Relaxed surfaces of Ba3K2Na4O6 (P-3m1)

Miller indices refer to the conventional cell with roughly a = 4.0 Å, c = 20.0 Å. A slab's termination, or an adsorbate's site, needn't be the most stable one. Unless it was free, the lattice is the bulk crystal's, which may come from another functional.

A (0001) slab (3 Ba, 2 K, 4 Na and 6 O atoms), relaxed in r2SCAN+rVV10 with the first 7 atoms held:
15
Lattice="3.9525 0 0 -1.9762 3.4229 0 0 0 33.7146" pbc="T T F"
Na 1.976 1.141 12.973
Na 0 2.282 14.5
O 1.976 1.141 15.318
Ba 0 0 16.857
O 0 2.282 18.396
Na 1.976 1.141 19.215
Na 0 2.282 20.742
K 0 2.282 7.846
O 1.976 1.141 9.059
Ba 0 0 10.608
O 0 2.282 12.153
O 1.976 1.141 21.561
Ba 0 0 23.106
O 0 2.282 24.655
K 1.976 1.141 25.869

A (0001) slab (6 Ba, 4 K, 8 Na and 12 O atoms), relaxed in r2SCAN+rVV10 with the first 16 atoms held:
30
Lattice="3.9525 0 0 -1.9762 3.4229 0 0 0 53.7738" pbc="T T F"
Ba 0 0 16.857
O 0 2.282 18.396
Na 1.976 1.141 19.215
Na 0 2.282 20.742
O 1.976 1.141 21.561
Ba 0 0 23.102
O 0 2.282 24.665
K 1.976 1.141 25.815
K 0 2.282 27.959
O 1.976 1.141 29.109
Ba 0 0 30.671
O 0 2.282 32.213
Na 1.976 1.141 33.032
Na 0 2.282 34.559
O 1.976 1.141 35.377
Ba 0 0 36.916
K 0 2.282 7.846
O 1.976 1.141 9.059
Ba 0 0 10.608
O 0 2.282 12.153
Na 1.976 1.141 12.973
Na 0 2.282 14.5
O 1.976 1.141 15.318
O 0 2.282 38.455
Na 1.976 1.141 39.274
Na 0 2.282 40.801
O 1.976 1.141 41.62
Ba 0 0 43.166
O 0 2.282 44.715
K 1.976 1.141 45.928
